Relaxed crystal structures

MgZr6O12 (R-3), relaxed in r2SCAN:
{"group": "R-3", "cell": {"a": 9.444, "c": 8.666}, "sites": [["Mg", "3a", 0, 0, 0], ["Zr", "18f", 0.0525, 0.2652, 0.6516], ["O", "18f", 0.0369, 0.2124, 0.3908], ["O", "18f", 0.0369, 0.2104, 0.8888]]}

SrCe6O12 (R-3), relaxed in r2SCAN:
{"group": "R-3", "cell": {"a": 10.401, "c": 9.403}, "sites": [["Sr", "3a", 0, 0, 0], ["Ce", "18f", 0.0474, 0.2545, 0.6561], ["O", "18f", 0.0367, 0.2167, 0.3953], ["O", "18f", 0.0358, 0.2297, 0.8939]]}

UB6O12 (R-3), relaxed in r2SCAN:
{"group": "R-3", "cell": {"a": 8.093, "c": 16.893}, "sites": [["U", "3a", 0, 0, 0], ["B", "18f", 0.3223, 0.1605, 0.4684], ["O", "18f", 0.2831, 0.2527, 0.5276], ["O", "18f", 0.4346, 0.2631, 0.4064]]}

BaTi6O12 (R-3), relaxed in r2SCAN:
{"group": "R-3", "cell": {"a": 10.499, "c": 6.986}, "sites": [["Ba", "3a", 0, 0, 0], ["Ti", "18f", 0.3101, 0.0866, 0.4783], ["O", "18f", 0.3027, 0.0632, -0.0195], ["O", "18f", 0.5249, 0.3891, -0.0029]]}

RbZr6O12 (R-3), relaxed in r2SCAN:
{"group": "R-3", "cell": {"a": 11.337, "c": 7.666}, "sites": [["Rb", "3a", 0, 0, 0], ["Zr", "18f", 0.3185, 0.0936, 0.4764], ["O", "18f", 0.2987, 0.0549, -0.0296], ["O", "18f", 0.5169, 0.3896, -0.0122]]}

RbZr6O12 (R-3), relaxed in PBEsol:
{"group": "R-3", "cell": {"a": 11.273, "c": 7.635}, "sites": [["Rb", "3a", 0, 0, 0], ["Zr", "18f", 0.3182, 0.093, 0.4774], ["O", "18f", 0.2985, 0.0548, -0.0298], ["O", "18f", 0.5178, 0.3898, -0.0122]]}

Ce6SiO12 (R-3), relaxed in PBEsol:
{"group": "R-3", "cell": {"a": 9.861, "c": 9.383}, "sites": [["Si", "3a", 0, 0, 0], ["Ce", "18f", 0.054, 0.26, 0.6589], ["O", "18f", 0.0383, 0.227, 0.4045], ["O", "18f", 0.0409, 0.1767, 0.8951]]}

Ce6VO12 (R-3), relaxed in r2SCAN:
{"group": "R-3", "cell": {"a": 10.043, "c": 9.499}, "sites": [["V", "3a", 0, 0, 0], ["Ce", "18f", 0.053, 0.2602, 0.6592], ["O", "18f", 0.0358, 0.2242, 0.4008], ["O", "18f", 0.04, 0.1969, 0.8936]]}

Ce6BeO12 (R-3), relaxed in PBEsol:
{"group": "R-3", "cell": {"a": 9.875, "c": 9.309}, "sites": [["Be", "3a", 0, 0, 0], ["Ce", "18f", 0.0561, 0.2623, 0.662], ["O", "18f", 0.0374, 0.2254, 0.4024], ["O", "18f", 0.0409, 0.198, 0.8958]]}

Y6CrO12 (R-3), relaxed in r2SCAN:
{"group": "R-3", "cell": {"a": 9.652, "c": 9.281}, "sites": [["Cr", "3a", 0, 0, 0], ["Y", "18f", 0.0458, 0.2576, 0.6456], ["O", "18f", 0.0339, 0.2252, 0.4019], ["O", "18f", 0.041, 0.1779, 0.8907]]}

Ce6SiO12 (R-3), relaxed in r2SCAN:
{"group": "R-3", "cell": {"a": 9.95, "c": 9.476}, "sites": [["Si", "3a", 0, 0, 0], ["Ce", "18f", 0.0537, 0.2592, 0.6601], ["O", "18f", 0.0372, 0.2272, 0.4041], ["O", "18f", 0.0414, 0.1749, 0.895]]}

AlNp6O12 (R-3), relaxed in r2SCAN:
{"group": "R-3", "cell": {"a": 9.951, "c": 9.395}, "sites": [["Al", "3a", 0, 0, 0], ["Np", "18f", 0.0523, 0.2596, 0.6625], ["O", "18f", 0.0366, 0.2254, 0.4011], ["O", "18f", 0.0456, 0.1909, 0.8944]]}
